Relaxed structures: Fd-3m Si(110) on P42/mnm MgF2(110)

3 cells of Si(110) on 3 of MgF2(110), with [1-1-2] along [1-10]; the film is strained by −2.5% and −3.5% in the plane and +2.0% along its normal. The learned potential PET-MAD placed the film on the substrate, for up to three pairs of terminations. DFT then relaxed up to 6 Å on each side of the interface, with the rest of the substrate held and the rest of the film rigid, and the same atoms of each slab alone.

The strained slab of Fd-3m Si(110) alone (H6Si72), relaxed in r2SCAN+rVV10:
78
Lattice="0 6.4861 0 -9.08 0 0 0 0 36" pbc="T T F"
Si -6.233 1.298 6.494
Si -0.179 3.46 6.494
Si -3.206 5.622 6.494
Si -8.411 1.433 7.26
Si -2.358 3.595 7.26
Si -5.384 5.758 7.26
Si -5.715 2.14 8.678
Si -8.741 4.302 8.678
Si -2.688 6.464 8.678
Si -0.373 0.023 8.771
Si -3.4 2.185 8.771
Si -6.426 4.347 8.771
Si -8.717 1.082 10.735
Si -6.411 1.122 10.691
Si -2.664 3.244 10.735
Si -0.358 3.284 10.691
Si -5.69 5.406 10.735
Si -3.385 5.446 10.691
Si -0.37 0.022 12.678
Si -5.696 2.155 12.677
Si -3.397 2.184 12.678
Si -8.722 4.317 12.677
Si -6.423 4.346 12.678
Si -2.669 6.479 12.677
Si -8.722 1.074 14.635
Si -6.423 1.103 14.636
Si -2.669 3.236 14.635
Si -0.37 3.265 14.636
Si -5.696 5.398 14.635
Si -3.397 5.427 14.636
Si -0.37 0.022 16.593
Si -5.696 2.155 16.593
Si -3.397 2.184 16.593
Si -8.722 4.317 16.593
Si -6.423 4.346 16.593
Si -2.669 6.479 16.593
Si -8.722 1.074 18.551
Si -6.423 1.103 18.551
Si -2.669 3.236 18.551
Si -0.37 3.265 18.551
Si -5.696 5.398 18.551
Si -3.397 5.427 18.551
Si -0.37 0.022 20.509
Si -5.696 2.155 20.509
Si -3.397 2.184 20.509
Si -8.722 4.317 20.509
Si -6.423 4.346 20.509
Si -2.669 6.479 20.509
Si -8.722 1.074 22.466
Si -6.423 1.103 22.467
Si -2.669 3.236 22.466
Si -0.37 3.265 22.467
Si -5.696 5.398 22.466
Si -3.397 5.427 22.467
Si -0.37 0.021 24.417
Si -5.693 2.158 24.416
Si -3.397 2.183 24.417
Si -8.72 4.32 24.416
Si -6.423 4.345 24.417
Si -2.667 6.482 24.416
Si -8.723 1.073 26.367
Si -6.418 1.107 26.368
Si -2.669 3.235 26.367
Si -0.365 3.269 26.368
Si -5.696 5.397 26.367
Si -3.392 5.431 26.368
Si -0.37 0.024 28.321
Si -5.696 2.161 28.321
Si -3.396 2.186 28.321
Si -8.723 4.323 28.321
Si -6.423 4.348 28.321
Si -2.669 6.485 28.321
H -8.913 0.768 29.499
H -6.237 1.417 29.498
H -2.859 2.93 29.499
H -0.184 3.579 29.498
H -5.886 5.092 29.499
H -3.211 5.741 29.498
